Relaxed point defects in NiTa2O6 (P321)

Each is one defect in a periodic cell, named by the atoms that it adds and removes. Nearby atoms may have rearranged, and its site needn't be the most stable one. Unless it was free, the lattice is the bulk crystal's, which may come from another functional.

One O vacancy (Ni9O53Ta18, net moment 6 μB), relaxed in r2SCAN+U:
80
Lattice="8.6461 0 -4.571 -4.3231 7.4878 -4.571 4.3231 7.4878 4.571" pbc="T T T"
Ni 4.322 7.494 -9.121
Ta 5.57 9.832 -6.878
Ta 5.638 5.214 -6.85
Ta 1.708 7.482 -6.833
O 7.115 4.186 -5.761
O 7.145 9.108 -5.751
O 4.291 4.244 -5.736
O 0.072 6.73 -5.749
O 1.541 9.133 -5.728
O 5.809 11.531 -5.749
O 2.865 6.583 -5.635
O 5.893 6.631 -5.598
O 4.284 9.212 -5.632
Ta 7.038 2.709 -4.578
Ta 2.765 4.764 -4.564
Ta -1.197 7.495 -4.551
Ni 4.347 7.48 -4.558
Ta 7.475 7.586 -4.64
Ta 2.762 10.198 -4.552
Ta 7.064 12.259 -4.564
O 7.166 0.906 -3.478
O 4.311 5.757 -3.494
O -2.799 8.337 -3.468
O 5.867 8.285 -3.469
O 2.861 8.378 -3.48
O 8.606 13.257 -3.473
O 2.791 3.297 -3.361
O 8.574 3.254 -3.404
O 5.772 3.434 -3.368
O 1.551 5.832 -3.385
O -1.497 5.904 -3.384
O 0.077 8.248 -3.357
O 8.707 8.235 -3.358
O 4.289 10.721 -3.379
O 7.11 10.781 -3.359
O 1.468 10.912 -3.357
O 5.856 13.322 -3.377
Ni 8.408 5.075 -2.4
Ta 1.305 2.268 -2.27
Ni 4.324 2.485 -2.25
Ni 0.004 4.987 -2.3
Ta 1.707 7.485 -2.282
Ta 10.326 7.452 -2.28
Ta 5.644 9.749 -2.274
Ni 0 9.995 -2.263
Ni 8.643 9.98 -2.254
Ni 4.321 12.478 -2.289
Ta 1.308 12.704 -2.267
Ta 5.597 5.201 -2.227
O 2.82 1.584 -1.165
O 1.469 4.059 -1.189
O 7.084 4.18 -1.169
O 0.079 6.698 -1.177
O 8.699 6.727 -1.191
O 1.531 9.134 -1.165
O 7.147 9.081 -1.153
O 10.17 9.13 -1.171
O 5.789 11.549 -1.18
O -0.037 11.744 -1.162
O 2.783 11.674 -1.18
O -0.051 1.729 -1.064
O 4.295 4.221 -1.142
O 2.862 6.581 -1.075
O 11.489 6.582 -1.064
O 5.856 6.675 -1.099
O 4.277 9.214 -1.067
O 1.516 14.152 -1.06
Ta 2.734 4.788 0.024
Ni 4.32 7.492 0.011
Ta 7.464 7.493 0.023
Ta 2.755 10.192 0.012
O 4.275 5.76 1.085
O 5.836 8.311 1.087
O 2.83 8.38 1.092
O 2.787 3.307 1.204
O 1.502 5.825 1.172
O 7.142 5.906 1.189
O 8.725 8.253 1.209
O 4.282 10.72 1.185
O 1.463 10.914 1.207
